Relaxed surfaces of AgTe4Se4Ta28 (P-42m)

Miller indices refer to the conventional cell with roughly a = 6.8 Å, c = 16.2 Å. A slab's termination, or an adsorbate's site, needn't be the most stable one. Unless it was free, the lattice is the bulk crystal's, which may come from another functional.

A (001) slab (2 Ag, 8 Se, 56 Ta and 8 Te atoms), relaxed in r2SCAN+rVV10:
74
Lattice="6.7352 0 0 0 13.4705 0 0 0 31.0578" pbc="T T F"
Ag 0 0 7.499
Te 5.047 1.667 9.051
Te 1.676 5.039 9.137
Te 5.059 8.432 9.137
Te 1.689 11.804 9.051
Se 1.688 1.69 9.536
Se 5.047 11.78 9.536
Se 5.046 5.049 9.556
Se 1.689 8.421 9.556
Ta 0 0 10.712
Ta 3.368 0 10.731
Ta 6.708 3.339 10.73
Ta 0 6.735 10.722
Ta 3.368 6.735 10.73
Ta 0.027 10.132 10.73
Ta 3.366 3.365 10.752
Ta 3.369 10.106 10.752
Ta 5.045 1.685 12.316
Ta 1.683 5.047 12.302
Ta 5.052 8.424 12.302
Ta 1.69 11.786 12.316
Ta 1.679 1.681 12.35
Ta 5.05 5.051 12.351
Ta 1.686 8.42 12.351
Ta 5.056 11.789 12.35
Ta 0 0 13.909
Ta 3.368 0 13.908
Ta 3.361 3.369 13.908
Ta 6.734 3.37 13.907
Ta 0 6.735 13.902
Ta 3.368 6.735 13.906
Ta 0.002 10.1 13.907
Ta 3.374 10.102 13.908
Ta 1.681 1.682 15.524
Ta 5.053 1.682 15.534
Ta 1.681 5.053 15.533
Ta 5.053 5.053 15.524
Ta 1.683 8.417 15.524
Ta 5.055 8.417 15.533
Ta 1.683 11.789 15.534
Ta 5.055 11.788 15.524
Ta 3.361 3.367 17.149
Ta 0 6.735 17.149
Ta 3.374 10.104 17.149
Ta 0 0 17.156
Ta 3.368 0 17.152
Ta 6.734 3.365 17.151
Ta 3.368 6.735 17.15
Ta 0.002 10.106 17.151
Ta 5.05 1.684 18.707
Ta 1.679 5.054 18.708
Ta 5.045 5.051 18.742
Ta 1.69 8.42 18.742
Ta 5.056 8.416 18.708
Ta 1.686 11.786 18.707
Ta 1.683 1.688 18.756
Ta 5.052 11.782 18.756
Ta 0 0 20.336
Ta 3.368 0 20.328
Ta 3.366 3.37 20.305
Ta 6.708 3.396 20.328
Ta 0 6.735 20.346
Ta 3.368 6.735 20.326
Ta 0.027 10.074 20.328
Ta 3.369 10.1 20.305
Se 5.046 1.686 21.502
Se 1.688 5.045 21.522
Se 5.047 8.425 21.522
Se 1.689 11.785 21.502
Te 1.676 1.697 21.921
Te 5.059 11.774 21.921
Te 5.047 5.069 22.006
Te 1.689 8.402 22.006
Ag 0 6.735 23.559

A (111) slab (3 Ag, 12 Se, 84 Ta and 12 Te atoms), relaxed in r2SCAN+rVV10 with the first 53 atoms held:
111
Lattice="9.525 0 0 4.7625 16.8451 0 0 0 29.7007" pbc="T T F"
Ta 2.381 7.285 11.876
Ta 7.144 7.285 11.876
Se 7.158 16.19 12.018
Se 11.892 16.19 12.018
Ta 9.525 0.419 12.335
Ta 4.763 8.765 12.308
Ta 9.525 8.763 12.316
Ta 4.763 0.511 12.362
Ta 2.377 2.022 12.807
Ta 7.148 2.022 12.807
Ta 7.144 10.319 12.77
Ta 11.906 10.319 12.77
Se 4.763 11.437 13.114
Se 9.525 11.445 13.088
Ta 4.763 3.515 13.247
Ta 9.525 3.5 13.243
Ta 2.374 5.049 13.699
Ta 7.151 5.049 13.699
Te 9.525 15.054 14.148
Ta 4.763 6.598 14.156
Ta 9.525 6.612 14.16
Te 4.763 15.044 14.182
Ta 2.384 8.14 14.611
Ta 7.141 8.14 14.611
Ta 7.144 16.638 14.633
Ta 11.906 16.638 14.633
Ta 4.763 9.602 15.042
Ta 4.763 1.3 15.074
Ta 9.525 1.299 15.079
Ta 9.525 9.693 15.068
Ta 2.381 2.828 15.527
Ta 7.144 2.828 15.527
Te 7.126 11.235 15.523
Te 11.924 11.235 15.523
Ta 4.763 4.389 15.995
Ta 9.525 4.393 15.981
Ag 9.525 12.806 15.986
Ta 2.381 5.938 16.444
Ta 7.144 5.938 16.444
Se 7.13 14.844 16.586
Se 11.92 14.844 16.586
Ta 4.763 7.416 16.884
Ta 9.525 7.419 16.876
Ta 9.525 15.918 16.903
Ta 4.763 16.009 16.93
Ta 7.144 8.973 17.339
Ta 11.906 8.973 17.339
Ta 2.385 0.675 17.375
Ta 7.14 0.675 17.375
Se 4.763 10.098 17.656
Se 9.525 10.091 17.682
Ta 4.763 2.154 17.811
Ta 9.525 2.168 17.815
Se 2.386 1.26 7.076
Se 7.139 1.26 7.076
Ta 4.763 1.963 7.942
Ta 9.525 1.955 7.973
Ta 2.373 3.503 8.389
Ta 7.152 3.503 8.389
Ta 4.763 4.837 8.854
Ta 9.525 4.848 8.855
Ta 2.387 6.378 9.285
Ta 7.138 6.378 9.285
Te 4.763 16.362 9.497
Te 9.525 16.462 9.519
Ta 4.763 7.897 9.721
Ta 9.525 7.885 9.72
Ag 4.763 13.63 9.77
Ta 2.348 1.144 9.973
Ta 7.177 1.144 9.973
Ta 7.139 9.347 10.049
Ta 11.911 9.347 10.049
Te 7.181 12.221 10.18
Te 11.869 12.221 10.18
Ta 4.763 2.65 10.543
Ta 9.525 10.751 10.548
Ta 9.525 2.664 10.562
Ta 4.763 10.819 10.562
Ta 2.384 4.197 11.058
Ta 7.142 4.197 11.058
Ta 4.763 5.731 11.478
Ta 9.525 5.727 11.486
Ta 2.389 3.719 18.212
Ta 7.136 3.719 18.212
Ta 9.525 5.246 18.631
Ta 4.763 5.264 18.641
Ta 2.381 6.798 19.145
Ta 7.144 6.798 19.145
Ta 7.038 15.46 19.147
Ta 12.012 15.46 19.147
Te 9.525 14.014 19.319
Ta 4.763 0.033 19.562
Ta 9.525 0.08 19.606
Ta 9.525 8.257 19.723
Ta 4.763 8.369 19.74
Ta 2.397 1.515 19.955
Ta 7.128 1.515 19.955
Te 7.163 9.901 20.185
Te 11.887 9.901 20.185
Ag 4.763 11.595 20.171
Ta 4.763 3.076 20.379
Ta 9.525 3.078 20.39
Te 4.763 14.292 20.682
Ta 2.398 4.61 20.828
Ta 7.127 4.61 20.828
Ta 9.525 5.93 21.301
Ta 4.763 5.984 21.3
Ta 2.385 7.509 21.737
Ta 7.141 7.509 21.737
Se 9.525 8.158 22.633
Se 4.763 8.264 22.584

A (111) slab (5 Ag, 20 Se, 140 Ta and 20 Te atoms), relaxed in r2SCAN+rVV10 with the first 53 atoms held:
185
Lattice="9.525 0 0 4.7625 16.8451 0 0 0 38.8372" pbc="T T F"
Ta 2.381 5.938 16.444
Ta 7.144 5.938 16.444
Se 7.13 14.844 16.586
Se 11.92 14.844 16.586
Ta 4.763 7.416 16.884
Ta 9.525 7.419 16.876
Ta 9.525 15.918 16.903
Ta 4.763 16.009 16.93
Ta 7.144 8.973 17.339
Ta 11.906 8.973 17.339
Ta 2.385 0.675 17.375
Ta 7.14 0.675 17.375
Se 4.763 10.098 17.656
Se 9.525 10.091 17.682
Ta 4.763 2.154 17.811
Ta 9.525 2.168 17.815
Ta 2.388 3.702 18.268
Ta 7.137 3.702 18.268
Ta 4.763 5.266 18.729
Ta 9.525 5.252 18.724
Te 4.763 13.708 18.716
Te 9.525 13.698 18.75
Ta 2.379 6.794 19.179
Ta 7.146 6.794 19.179
Ta 7.144 15.292 19.201
Ta 11.906 15.292 19.201
Ta 4.763 8.347 19.637
Ta 9.525 8.256 19.61
Ta 4.763 16.799 19.642
Ta 9.525 16.797 19.648
Ta 2.381 1.481 20.096
Ta 7.144 1.481 20.096
Te 7.161 9.889 20.091
Te 11.889 9.889 20.091
Ta 4.763 3.046 20.549
Ta 9.525 3.042 20.563
Ag 4.763 11.459 20.554
Ta 2.381 4.592 21.012
Ta 7.144 4.592 21.012
Se 7.158 13.497 21.155
Se 11.892 13.497 21.155
Ta 4.763 6.072 21.445
Ta 9.525 6.07 21.452
Ta 4.763 14.571 21.471
Ta 9.525 14.663 21.498
Ta 2.381 7.626 21.907
Ta 7.144 7.626 21.907
Ta 7.14 16.174 21.944
Ta 11.91 16.174 21.944
Se 9.525 8.752 22.224
Se 4.763 8.744 22.251
Ta 4.763 0.822 22.384
Ta 9.525 0.807 22.379
Se 2.386 1.33 7.041
Se 7.139 1.33 7.041
Ta 4.763 2.009 7.936
Ta 9.525 1.993 7.978
Ta 2.37 3.517 8.451
Ta 7.155 3.517 8.451
Ta 4.763 4.813 8.96
Ta 9.525 4.837 8.964
Ta 2.389 6.306 9.425
Ta 7.136 6.306 9.425
Te 4.763 16.307 9.38
Te 9.525 16.436 9.402
Ag 4.763 13.563 9.737
Ta 4.763 7.786 9.837
Ta 9.525 7.778 9.844
Ta 2.341 1.092 9.907
Ta 7.184 1.092 9.907
Te 7.181 12.09 9.997
Te 11.869 12.09 9.997
Ta 7.138 9.209 10.121
Ta 11.912 9.209 10.121
Ta 9.525 10.636 10.489
Ta 4.763 10.706 10.482
Ta 4.763 2.578 10.569
Ta 9.525 2.609 10.595
Ta 2.386 4.11 11.159
Ta 7.139 4.11 11.159
Ta 4.763 5.641 11.629
Ta 9.525 5.646 11.644
Se 7.147 16.093 11.875
Se 11.904 16.093 11.875
Ta 2.385 7.202 12.063
Ta 7.14 7.202 12.063
Ta 9.525 0.327 12.217
Ta 4.763 0.355 12.234
Ta 4.763 8.743 12.398
Ta 9.525 8.743 12.416
Ta 7.146 10.388 12.636
Ta 11.904 10.388 12.636
Ta 2.375 1.886 12.783
Ta 7.15 1.886 12.783
Se 4.763 11.542 12.953
Se 9.525 11.535 12.954
Ta 4.763 3.383 13.309
Ta 9.525 3.386 13.324
Ta 2.38 4.988 13.798
Ta 7.145 4.988 13.798
Te 9.525 15.027 14.133
Ta 4.763 6.603 14.249
Te 4.763 15.039 14.153
Ta 9.525 6.619 14.258
Ta 7.149 16.575 14.564
Ta 11.901 16.575 14.564
Ta 2.384 8.2 14.655
Ta 7.141 8.2 14.655
Ta 4.763 9.682 15.008
Ta 9.525 9.787 15.038
Ta 4.763 1.217 15.059
Ta 9.525 1.223 15.065
Ta 2.384 2.769 15.528
Ta 7.141 2.769 15.528
Te 7.113 11.247 15.455
Te 11.937 11.247 15.455
Ta 4.763 4.354 16.016
Ta 9.525 4.362 16.015
Ag 9.525 12.795 16.005
Ta 2.378 2.388 22.808
Ta 7.147 2.388 22.808
Ta 4.763 3.963 23.291
Ta 9.525 3.978 23.297
Te 9.525 12.308 23.39
Te 4.763 12.35 23.361
Ta 2.382 5.524 23.758
Ta 7.143 5.524 23.758
Ta 7.158 13.857 23.811
Ta 11.892 13.857 23.811
Ta 4.763 6.976 24.232
Ta 4.763 15.395 24.168
Ta 9.525 15.4 24.169
Ta 9.525 7.064 24.261
Ta 2.386 0.131 24.581
Ta 7.139 0.131 24.581
Te 7.143 8.583 24.662
Te 11.907 8.583 24.662
Ta 4.763 1.755 25.04
Ta 9.525 1.766 25.028
Ta 2.379 3.368 25.513
Ta 7.147 3.368 25.513
Ag 9.525 10.155 25.833
Se 7.061 12.068 25.937
Se 11.989 12.068 25.937
Ta 4.763 4.863 26.036
Ta 9.525 4.863 26.034
Ta 4.763 13.357 26.139
Ta 9.525 13.095 26.155
Ta 7.148 14.844 26.434
Ta 11.902 14.844 26.434
Ta 2.385 6.414 26.573
Ta 7.14 6.414 26.573
Ta 4.763 16.404 26.764
Ta 9.525 16.362 26.772
Se 4.763 7.526 26.906
Se 9.525 7.484 26.954
Ta 2.389 1.105 27.203
Ta 7.136 1.105 27.203
Ta 9.525 2.634 27.672
Ta 4.763 2.656 27.678
Ta 2.38 4.173 28.245
Ta 7.145 4.173 28.245
Ta 7.051 12.886 28.401
Ta 11.999 12.886 28.401
Ta 9.525 14.299 28.648
Te 9.525 11.417 28.704
Ta 4.763 14.379 28.696
Ta 9.525 5.62 28.918
Ta 4.763 5.735 28.915
Ta 7.163 15.775 28.997
Ta 11.887 15.775 28.997
Ta 4.763 0.446 29.374
Ta 9.525 0.454 29.397
Te 2.376 7.255 29.416
Te 7.149 7.255 29.416
Ag 4.763 9.077 29.355
Ta 2.403 1.939 29.858
Ta 7.122 1.939 29.858
Te 4.763 11.776 29.938
Ta 9.525 3.227 30.381
Ta 4.763 3.29 30.371
Ta 2.387 4.789 30.863
Ta 7.138 4.789 30.863
Se 4.763 5.515 31.747
Se 9.525 5.409 31.787

A (001) slab (1 Ag, 4 Se, 28 Ta and 4 Te atoms), relaxed in r2SCAN+rVV10 with the first 16 atoms held:
37
Lattice="6.7352 0 0 0 6.7352 0 0 0 29.4204" pbc="T T F"
Ta 1.686 1.686 12.314
Ta 5.05 5.05 12.314
Ta 5.054 1.681 12.365
Ta 1.681 5.054 12.365
Ta 0 0 13.907
Ta 3.368 0 13.907
Ta 0 3.368 13.907
Ta 3.368 3.368 13.922
Ta 1.679 1.679 15.537
Ta 5.057 1.679 15.521
Ta 1.679 5.057 15.521
Ta 5.057 5.057 15.537
Ta 3.368 3.368 17.136
Ta 0 0 17.151
Ta 3.368 0 17.15
Ta 0 3.368 17.15
Ag 0 0 7.53
Te 1.683 1.683 9.062
Te 5.052 5.052 9.062
Se 5.041 1.694 9.551
Se 1.694 5.041 9.551
Ta 0 0 10.713
Ta 3.368 0 10.738
Ta 0 3.368 10.738
Ta 3.368 3.368 10.779
Ta 1.684 1.684 18.705
Ta 5.051 1.685 18.747
Ta 1.685 5.051 18.747
Ta 5.051 5.051 18.705
Ta 0 0 20.326
Ta 3.368 0 20.321
Ta 0 3.368 20.321
Ta 3.368 3.368 20.317
Se 1.684 1.684 21.5
Se 5.052 5.052 21.5
Te 5.05 1.685 21.919
Te 1.685 5.05 21.919

A (110) slab (3 Ag, 12 Se, 84 Ta and 12 Te atoms), relaxed in r2SCAN+rVV10 with the first 37 atoms held:
111
Lattice="9.525 0 0 0 16.1578 0 0 0 26.824" pbc="T T F"
Ag 0 0 12.213
Se 2.395 2.125 12.213
Se 7.13 2.125 12.213
Ta 0 3.245 12.213
Ta 4.763 3.34 12.213
Ta 2.377 4.915 12.213
Ta 7.148 4.915 12.213
Ta 0 6.457 12.213
Ta 4.763 6.472 12.213
Ta 2.374 8.071 12.213
Ta 7.151 8.071 12.213
Ta 0 9.701 12.213
Ta 4.763 9.686 12.213
Ta 2.384 11.294 12.213
Ta 7.141 11.294 12.213
Ta 4.763 12.818 12.213
Ta 0 12.913 12.213
Te 2.399 14.52 12.213
Te 7.126 14.52 12.213
Te 0 1.637 14.611
Te 4.763 1.637 14.576
Ta 2.381 3.294 14.594
Ta 7.144 3.294 14.594
Ta 0 4.864 14.596
Ta 4.763 4.864 14.591
Ta 2.381 6.457 14.594
Ta 7.144 6.457 14.594
Ta 0 8.087 14.587
Ta 4.763 8.087 14.601
Ta 2.381 9.7 14.594
Ta 7.144 9.7 14.594
Ta 0 11.243 14.59
Ta 4.763 11.243 14.598
Ta 2.381 12.864 14.594
Ta 7.144 12.864 14.594
Se 0 14.033 14.608
Se 4.763 14.033 14.58
Te 2.383 13.878 6.691
Te 7.142 13.878 6.691
Se 2.366 2.526 6.947
Se 7.159 2.526 6.947
Ag 4.763 15.84 7.391
Ta 4.763 3.387 7.561
Ta 0 3.508 7.565
Ta 2.4 5.066 7.555
Ta 7.125 5.066 7.555
Ta 0 6.499 7.646
Ta 4.763 6.482 7.635
Ta 2.4 8.079 7.649
Ta 7.125 8.079 7.649
Ta 0 9.657 7.645
Ta 4.763 9.681 7.649
Ta 2.377 11.132 7.556
Ta 7.148 11.132 7.556
Ta 0 12.632 7.555
Ta 4.763 12.678 7.558
Te 4.763 1.52 9.655
Te 0 1.636 9.731
Ta 2.404 3.242 9.727
Ta 7.121 3.242 9.727
Ta 2.373 12.89 9.737
Ta 7.152 12.89 9.737
Se 0 14.091 9.721
Se 4.763 14.064 9.771
Ta 0 4.856 9.87
Ta 4.763 4.86 9.861
Ta 2.384 6.476 9.928
Ta 7.141 6.476 9.928
Ta 0 8.074 9.923
Ta 4.763 8.078 9.916
Ta 2.378 9.681 9.927
Ta 7.147 9.681 9.927
Ta 4.763 11.246 9.881
Ta 0 11.257 9.884
Ta 2.378 4.909 16.922
Ta 7.147 4.909 16.922
Ta 0 6.501 16.871
Ta 4.763 6.459 16.883
Ta 2.389 8.082 16.889
Ta 7.136 8.082 16.889
Ta 0 9.671 16.871
Ta 4.763 9.694 16.878
Ta 2.379 11.301 16.936
Ta 7.146 11.301 16.936
Se 2.345 2.082 17.073
Se 7.18 2.082 17.073
Ta 4.763 3.157 17.067
Ta 0 3.343 17.086
Ta 0 12.86 17.078
Ta 4.763 12.97 17.064
Te 2.366 14.551 17.058
Te 7.159 14.551 17.058
Ag 4.763 0.103 17.732
Ta 4.763 8.079 19.124
Ta 4.763 4.978 19.221
Ta 2.403 6.494 19.161
Ta 7.122 6.494 19.161
Ta 0 8.092 19.157
Ta 2.402 9.677 19.158
Ta 7.123 9.677 19.158
Ta 4.763 11.132 19.233
Ta 2.384 12.706 19.23
Ta 7.141 12.706 19.23
Ta 2.372 3.521 19.252
Ta 7.153 3.521 19.252
Ta 0 5.08 19.253
Ta 0 11.073 19.252
Se 4.763 13.684 19.848
Se 0 13.585 19.907
Te 4.763 2.15 19.956
Te 0 2.428 20.256

A (211) slab (4 Ag, 16 Se, 112 Ta and 16 Te atoms), relaxed in r2SCAN+rVV10 with the first 55 atoms held:
148
Lattice="15.0604 0 0 -6.0242 16.4362 0 0 0 26.594" pbc="T T F"
Ta 8.286 8.899 11.146
Ta 0.76 8.917 11.152
Ta -1.506 4.111 11.28
Ta 6.024 4.066 11.288
Te -2.253 15.513 11.435
Se 5.284 15.038 11.545
Ta 3.012 10.641 11.594
Ta 10.542 10.64 11.594
Ta 0.751 5.747 11.74
Ta 8.284 5.797 11.727
Ta -2.258 12.344 12.04
Ta 5.267 12.294 12.051
Ta 3.012 7.451 12.189
Ta 10.542 7.452 12.189
Te 0.736 2.575 12.326
Se 8.279 3.057 12.255
Ta 0 14.026 12.495
Ta 7.53 13.981 12.504
Ta -2.261 9.177 12.64
Ta 5.264 9.192 12.628
Ta 3.012 4.294 12.778
Ta 10.542 4.342 12.768
Te 2.253 15.796 12.948
Se -5.284 15.313 13.017
Ta 0 10.916 13.075
Ta 7.53 10.902 13.078
Ta 5.274 6.024 13.222
Ta 12.8 6.075 13.215
Ag 3.012 1.104 13.372
Ta 2.258 12.621 13.526
Ta 9.793 12.57 13.534
Se 12.806 3.328 13.71
Ta 0 7.728 13.669
Ta 7.53 7.742 13.667
Te 5.288 2.853 13.818
Ta 4.518 14.302 13.976
Ta -3.012 14.351 13.967
Ta 2.261 9.451 14.107
Ta 9.796 9.469 14.113
Ta 0 4.618 14.249
Ta 7.53 4.663 14.241
Te 6.783 16.065 14.396
Se -0.74 15.59 14.506
Ta -3.012 11.193 14.555
Ta 4.518 11.192 14.556
Ta 2.26 6.349 14.688
Ta 9.787 6.299 14.701
Ta -0.757 12.846 15.012
Ta 6.778 12.896 15.001
Ta 4.518 8.004 15.15
Ta 12.048 8.003 15.15
Se 2.255 3.609 15.217
Te 9.773 3.127 15.287
Ta 1.506 14.533 15.465
Ta 9.036 14.578 15.456
Te 2.342 2.454 7.395
Se 9.52 5.07 7.43
Ta -0.799 11.331 7.9
Ta 6.705 11.371 7.89
Ta 4.525 6.697 7.983
Ta 11.882 6.664 7.995
Te 3.872 14.536 8.125
Ta 1.43 12.901 8.199
Ta 8.962 12.941 8.244
Se -3.684 14.189 8.264
Ta -0.8 8.37 8.397
Ta 6.702 8.433 8.401
Ta 4.447 3.933 8.45
Ta 11.761 3.977 8.469
Ta 1.473 10.066 8.705
Ta 8.967 10.083 8.686
Te 6.875 2.448 8.808
Ta 6.813 5.396 8.77
Ta -0.843 5.477 8.784
Se -0.88 2.859 8.94
Ta 9.048 7.016 9.235
Ta -3.782 11.642 9.169
Ta 3.727 11.729 9.174
Ta 1.51 6.931 9.304
Ag 1.698 0.508 9.362
Ta -1.486 13.357 9.472
Ta 6.084 13.366 9.521
Ta 1.47 3.809 9.744
Ta 3.788 8.662 9.701
Ta 11.311 8.68 9.722
Ag 9.076 0.469 9.771
Ta 9.081 3.876 9.836
Se 0.723 14.772 9.914
Te 8.293 15.236 9.862
Ta 6.025 10.36 10.24
Ta 3.757 5.583 10.336
Ta -1.482 10.348 10.251
Ta 11.321 5.597 10.413
Ta 0.762 12.023 10.617
Ta 8.291 12.037 10.621
Te 11.238 2.312 10.695
Se 3.78 2.81 10.726
Ta -1.488 7.247 10.772
Ta 6.031 7.212 10.762
Ta -4.498 13.83 10.912
Ta 3.007 13.858 10.931
Ta -0.772 9.733 15.541
Ta 6.745 9.755 15.553
Ta 12.029 4.799 15.822
Ta 4.5 4.88 15.81
Ta 1.494 11.409 15.979
Ta 9.012 11.401 15.968
Se 3.753 15.825 16.001
Ta -0.771 6.592 16.118
Ta 6.764 6.639 16.13
Te -3.724 16.259 16.076
Ta -3.799 13.045 16.332
Ta 3.766 13.057 16.422
Ta 1.489 8.279 16.49
Ta 8.999 8.295 16.484
Se 6.777 3.898 16.821
Te -0.757 3.415 16.882
Ta -1.545 14.672 16.922
Ta 3.734 9.977 17.045
Ta 11.273 9.952 16.999
Ta 6.058 14.828 17.002
Ta 1.442 5.298 17.233
Ta 9.01 5.257 17.246
Ag 11.804 1.714 17.312
Ta 6.005 11.719 17.437
Ta -1.522 11.6 17.501
Ta 3.812 6.975 17.593
Ta 11.297 6.994 17.577
Se 8.401 15.78 17.827
Ta -1.454 8.574 18.031
Ta 6.066 8.61 18.03
Ta 0.721 13.207 17.985
Ta 8.359 13.154 17.953
Te 0.627 16.127 17.976
Ta 0.841 10.183 18.347
Ta 8.327 10.275 18.347
Ta -4.27 14.605 18.321
Ta 3.06 14.736 18.29
Se 11.21 4.455 18.481
Ta -1.451 5.702 18.499
Ta 6.098 5.753 18.554
Te 3.631 4.283 18.706
Ta 8.332 7.308 18.829
Ta -4.343 11.94 18.755
Ta 3.012 11.94 18.764
Ta 0.788 7.282 18.856
Se -2.004 13.51 19.347
Te 5.163 16.23 19.319

A (112) slab (3 Ag, 12 Se, 84 Ta and 12 Te atoms), relaxed in r2SCAN+rVV10 with the first 70 atoms held:
111
Lattice="9.525 0 0 0 18.7564 0 0 0 31.2163" pbc="T T F"
Ta 2.381 1.935 11.702
Ta 7.144 1.935 11.702
Ta 2.379 7.311 12.106
Ta 7.146 7.311 12.106
Ta 0 16.714 12.121
Ta 4.763 16.796 12.17
Ta 0 3.335 12.535
Ta 4.763 3.343 12.523
Ta 0 8.624 12.88
Ta 4.763 8.706 12.929
Ta 2.377 18.154 12.97
Ta 7.148 18.154 12.97
Ta 2.381 4.729 13.349
Ta 7.144 4.729 13.349
Te 4.763 14.13 13.341
Te 0 14.112 13.372
Te 2.364 10.09 13.745
Te 7.161 10.09 13.745
Ta 0 0.725 13.753
Ta 4.763 0.738 13.76
Ta 0 6.055 14.135
Ta 4.763 6.059 14.128
Ta 2.381 15.548 14.198
Ta 7.144 15.548 14.198
Ta 2.374 2.116 14.572
Ta 7.151 2.116 14.572
Ag 4.763 11.501 14.576
Ta 2.381 7.454 14.955
Ta 7.144 7.454 14.955
Ta 0 16.899 14.997
Ta 4.763 16.901 14.993
Ta 0 3.52 15.4
Ta 4.763 3.507 15.393
Se 0 8.468 15.537
Se 4.763 8.454 15.561
Se 2.367 13.331 15.655
Se 7.158 13.331 15.655
Ta 2.381 18.273 15.804
Ta 7.144 18.273 15.804
Ta 2.384 4.892 16.209
Ta 7.141 4.892 16.209
Ta 4.763 14.296 16.224
Ta 0 14.378 16.273
Ta 0 0.924 16.626
Ta 4.763 0.917 16.638
Ta 4.763 6.205 16.983
Ta 0 6.287 17.032
Ta 2.385 15.735 17.073
Ta 7.14 15.735 17.073
Te 0 11.711 17.444
Ta 2.381 2.31 17.451
Ta 7.144 2.31 17.451
Te 4.763 11.693 17.475
Te 2.399 7.672 17.848
Te 7.126 7.672 17.848
Ta 0 17.076 17.863
Ta 4.763 17.063 17.855
Ta 0 3.641 18.231
Ta 4.763 3.637 18.238
Ta 2.381 13.129 18.301
Ta 7.144 13.129 18.301
Ag 0 9.082 18.679
Ta 2.388 18.453 18.675
Ta 7.137 18.453 18.675
Ta 2.381 5.035 19.058
Ta 7.144 5.035 19.058
Ta 0 14.483 19.096
Ta 4.763 14.48 19.1
Ta 0 1.089 19.495
Ta 4.763 1.101 19.503
Se 2.382 0.106 7.174
Se 7.143 0.106 7.174
Ta 0 0.605 8.191
Ta 4.763 0.571 8.188
Ta 2.382 1.976 8.983
Ta 7.143 1.976 8.983
Te 0 16.643 9.116
Te 4.763 16.681 9.167
Ta 4.763 3.136 9.786
Ta 0 3.153 9.789
Ta 2.358 18.046 9.968
Ta 7.167 18.046 9.968
Ag 0 14.137 10.512
Ta 2.393 4.55 10.619
Ta 7.132 4.55 10.619
Ta 0 0.59 10.889
Ta 4.763 0.585 10.886
Ta 0 5.93 11.421
Ta 4.763 5.969 11.433
Se 2.399 15.807 11.489
Se 7.126 15.807 11.489
Se 0 5.997 19.723
Se 4.763 5.979 19.714
Ta 2.383 15.836 19.775
Ta 7.142 15.836 19.775
Ta 2.38 2.447 20.316
Ta 7.145 2.447 20.316
Ta 0 17.254 20.588
Ta 4.763 17.254 20.584
Ta 0 3.737 21.217
Ta 4.763 3.751 21.226
Ta 2.382 18.653 21.417
Ta 7.143 18.653 21.417
Te 2.377 5.116 22.043
Te 7.148 5.116 22.043
Ta 0 1.066 22.225
Ta 4.763 1.063 22.228
Ta 2.381 2.461 23.014
Ta 7.144 2.461 23.014
Se 0 2.922 24.042
Se 4.763 2.932 24.034
